Relaxed crystal structures

Ni3MoO6 (P-3m1), relaxed in r2SCAN+U:
{"group": "P-3m1", "cell": {"a": 6, "c": 6.884}, "sites": [["Ni", "6i", 0.8277, 0.1723, 0.1554], ["Mo", "2d", "1/3", "2/3", 0.3816], ["O", "2d", "1/3", "2/3", 0.6485], ["O", "6i", 0.1678, 0.8322, 0.3236], ["O", "1a", 0, 0, 0], ["O", "3e", 0.5, 0, 0]]}

Ni3MoO6 (P-1), relaxed in r2SCAN+U:
{"group": "P-1", "cell": {"a": 28.248, "b": 5.818, "c": 4.994, "alpha": 91.2, "beta": 93.55, "gamma": 92.64}, "sites": [["Ni", "2i", 0.0009, 0.6564, 0.2569], ["Ni", "2i", 0.1613, 0.6549, 0.3163], ["Ni", "2i", 0.1591, 0.3476, 0.7988], ["Ni", "2i", 0.3284, 0.6007, 0.3562], ["Ni", "2i", 0.3268, 0.3358, 0.8454], ["Ni", "2i", 0.3317, 0.0837, 0.356], ["Ni", "2i", 0.4122, 0.1035, 0.0479], ["Ni", "2i", 0.4118, 0.6102, 0.0464], ["Ni", "2i", 0.4139, 0.3584, 0.5497], ["Ni", "2i", 0.4124, 0.8556, 0.5612], ["Ni", "2i", 0.5, 0.1253, 0.7493], ["Ni", "2i", 0.5001, 0.6247, 0.7504], ["Mo", "2i", 0.0753, 0.1815, 0.273], ["Mo", "2i", 0.0848, 0.8196, 0.783], ["Mo", "2i", 0.2316, 0.1662, 0.3206], ["Mo", "2i", 0.2494, 0.8045, 0.8345], ["O", "2i", 0.0389, 0.6306, 0.6156], ["O", "2i", 0.0384, 0.3782, 0.1052], ["O", "2i", 0.0456, 0.8899, 0.0897], ["O", "2i", 0.0436, 0.1123, 0.5704], ["O", "2i", 0.1146, 0.1117, 0.9673], ["O", "2i", 0.1169, 0.8883, 0.4867], ["O", "2i", 0.1213, 0.3702, 0.4412], ["O", "2i", 0.1217, 0.6238, 0.9521], ["O", "2i", 0.2001, 0.6271, 0.6717], ["O", "2i", 0.198, 0.3771, 0.1573], ["O", "2i", 0.2064, 0.8826, 0.147], ["O", "2i", 0.204, 0.1122, 0.6283], ["O", "2i", 0.2777, 0.0884, 0.0277], ["O", "2i", 0.2804, 0.8646, 0.537], ["O", "2i", 0.2842, 0.3292, 0.4741], ["O", "2i", 0.2839, 0.6021, 0.995], ["O", "2i", 0.3707, 0.1119, 0.6985], ["O", "2i", 0.369, 0.584, 0.6937], ["O", "2i", 0.367, 0.3503, 0.1917], ["O", "2i", 0.3711, 0.8456, 0.2209], ["O", "2i", 0.4565, 0.1156, 0.3984], ["O", "2i", 0.4565, 0.6167, 0.3985], ["O", "2i", 0.4562, 0.3662, 0.9031], ["O", "2i", 0.4563, 0.8657, 0.9026]]}

Ni3MoO6 (P-1), relaxed in r2SCAN+U:
{"group": "P-1", "cell": {"a": 14.421, "b": 5.837, "c": 5.043, "alpha": 91.32, "beta": 85.75, "gamma": 92.05}, "sites": [["Ni", "2i", 0.0008, 0.6515, 0.2605], ["Ni", "2i", 0.3369, 0.6152, 0.4471], ["Ni", "2i", 0.3341, 0.3553, 0.9588], ["Ni", "2i", 0.3408, 0.1067, 0.4521], ["Ni", "2i", 0.5004, 0.1216, 0.7627], ["Ni", "2i", 0.495, 0.6291, 0.7548], ["Mo", "2i", 0.1447, 0.1701, 0.2103], ["Mo", "2i", 0.1673, 0.8052, 0.7269], ["O", "2i", 0.0758, 0.6294, 0.5842], ["O", "2i", 0.0754, 0.3756, 0.0723], ["O", "2i", 0.0897, 0.8802, 0.0595], ["O", "2i", 0.0864, 0.1173, 0.5345], ["O", "2i", 0.226, 0.0902, 0.887], ["O", "2i", 0.2319, 0.8836, 0.4095], ["O", "2i", 0.2466, 0.3394, 0.3095], ["O", "2i", 0.2431, 0.603, 0.8214], ["O", "2i", 0.4176, 0.1291, 0.1076], ["O", "2i", 0.417, 0.6012, 0.1124], ["O", "2i", 0.4102, 0.3685, 0.6076], ["O", "2i", 0.4183, 0.867, 0.5802]]}

Ni3MoO6 (R-3), relaxed in r2SCAN+U:
{"group": "R-3", "cell": {"a": 8.565, "c": 10.065}, "sites": [["Mo", "3a", 0, 0, 0], ["Mo", "3b", 0, 0, 0.5], ["Ni", "18f", 0.0444, 0.2704, 0.2054], ["O", "18f", 0.0241, 0.1963, 0.3941], ["O", "18f", 0.1876, 0.1691, 0.1138]]}

Ni3MoO6 (C2/m), relaxed in r2SCAN+U:
{"group": "C2/m", "cell": {"a": 10.383, "b": 6.063, "c": 8.744, "beta": 126.12}, "sites": [["Ni", "4i", 0.6654, 0, 0.1686], ["Ni", "8j", 0.9128, 0.2439, 0.148], ["Mo", "4i", 0.2832, 0, 0.3932], ["O", "4i", 0.5915, 0, 0.3492], ["O", "4i", 0.0822, 0, 0.3159], ["O", "8j", 0.3308, 0.241, 0.3234], ["O", "4i", 0.2548, 0, -0.0076], ["O", "4g", 0, 0.2776, 0]]}

Ni3MoO6 (C2/m), relaxed in r2SCAN+U:
{"group": "C2/m", "cell": {"a": 10.313, "b": 6.004, "c": 15.253, "beta": 110.05}, "sites": [["Ni", "4g", 0, 0.2399, 0], ["Ni", "4i", 0.2444, 0, -0.0046], ["Ni", "4i", 0.4955, 0, 0.1597], ["Ni", "8j", 0.7488, 0.2523, 0.1597], ["Ni", "4f", 0.25, 0.25, 0.5], ["Mo", "4i", 0.0614, 0, 0.2833], ["Mo", "4i", 0.4383, 0, 0.3778], ["O", "4i", 0.6259, 0, 0.0868], ["O", "4i", 0.1313, 0, 0.0809], ["O", "8j", 0.8714, 0.2652, 0.081], ["O", "4i", 0.879, 0, 0.2464], ["O", "8j", 0.1209, 0.2432, 0.2444], ["O", "4i", 0.3757, 0, 0.2505], ["O", "4i", 0.134, 0, 0.4104], ["O", "4i", 0.6259, 0, 0.4243], ["O", "8j", 0.3738, 0.2308, 0.4176]]}

Mg3MoO6 (R3), no spin, relaxed in r2SCAN+U:
{"group": "R3", "cell": {"a": 5.127, "c": 13.799}, "sites": [["Mo", "3a", 0, 0, 0.157], ["Mg", "3a", 0, 0, 0.3608], ["Mg", "3a", 0, 0, 0.6492], ["Mg", "3a", 0, 0, 0.8656], ["O", "9b", 0.2878, -0.0067, 0.2524], ["O", "9b", 0.6672, 0.9667, 0.7586]]}

Mg3MoO6 (P-1), no spin, relaxed in r2SCAN+U:
{"group": "P-1", "cell": {"a": 28.479, "b": 5.874, "c": 5.049, "alpha": 91.24, "beta": 94.08, "gamma": 92.94}, "sites": [["Mg", "2i", 0.0009, 0.6689, 0.2618], ["Mg", "2i", 0.1627, 0.6608, 0.3169], ["Mg", "2i", 0.1606, 0.3319, 0.7909], ["Mg", "2i", 0.3323, 0.5902, 0.3547], ["Mg", "2i", 0.331, 0.3261, 0.8399], ["Mg", "2i", 0.3354, 0.0757, 0.3503], ["Mg", "2i", 0.4133, 0.0965, 0.0423], ["Mg", "2i", 0.4126, 0.6067, 0.0433], ["Mg", "2i", 0.4161, 0.3536, 0.5497], ["Mg", "2i", 0.4135, 0.8503, 0.5594], ["Mg", "2i", 0.5005, 0.1257, 0.749], ["Mg", "2i", 0.5003, 0.6248, 0.7518], ["Mo", "2i", 0.0757, 0.1807, 0.2669], ["Mo", "2i", 0.0859, 0.8155, 0.7848], ["Mo", "2i", 0.2333, 0.16, 0.3123], ["Mo", "2i", 0.2515, 0.7989, 0.8305], ["O", "2i", 0.0391, 0.6322, 0.6225], ["O", "2i", 0.039, 0.3748, 0.1045], ["O", "2i", 0.0467, 0.8888, 0.0863], ["O", "2i", 0.0445, 0.1122, 0.5588], ["O", "2i", 0.1148, 0.1083, 0.9661], ["O", "2i", 0.1173, 0.8829, 0.4935], ["O", "2i", 0.1225, 0.3635, 0.4306], ["O", "2i", 0.1225, 0.6218, 0.9488], ["O", "2i", 0.2015, 0.6262, 0.6749], ["O", "2i", 0.2, 0.3686, 0.1537], ["O", "2i", 0.2082, 0.879, 0.1388], ["O", "2i", 0.2059, 0.1068, 0.6149], ["O", "2i", 0.2793, 0.0799, 0.0269], ["O", "2i", 0.2815, 0.8592, 0.5367], ["O", "2i", 0.2861, 0.316, 0.4653], ["O", "2i", 0.2849, 0.5964, 0.989], ["O", "2i", 0.3727, 0.1043, 0.6916], ["O", "2i", 0.371, 0.5775, 0.6913], ["O", "2i", 0.3687, 0.3411, 0.1894], ["O", "2i", 0.372, 0.8383, 0.2163], ["O", "2i", 0.4571, 0.1141, 0.3972], ["O", "2i", 0.4569, 0.613, 0.399], ["O", "2i", 0.4572, 0.3638, 0.9013], ["O", "2i", 0.4567, 0.863, 0.8999]]}

Ni3MoO6 (P21/c), relaxed in r2SCAN+U:
{"group": "P2_1/c", "cell": {"a": 7.155, "b": 5.058, "c": 13.058, "beta": 117.51}, "sites": [["Ni", "4e", 0.1255, 0.2334, 0.3812], ["Ni", "4e", 0.2306, 0.7358, 0.303], ["Ni", "4e", 0.265, 0.2402, 0.1939], ["Mo", "4e", 0.3531, 0.7486, 0.0884], ["O", "4e", 0.0412, 0.0798, 0.7199], ["O", "4e", 0.1541, 0.6288, 0.6357], ["O", "4e", 0.2229, 0.0673, 0.5457], ["O", "4e", 0.2821, 0.5835, 0.4578], ["O", "4e", 0.3788, 0.0959, 0.3659], ["O", "4e", 0.4735, 0.5317, 0.2968]]}
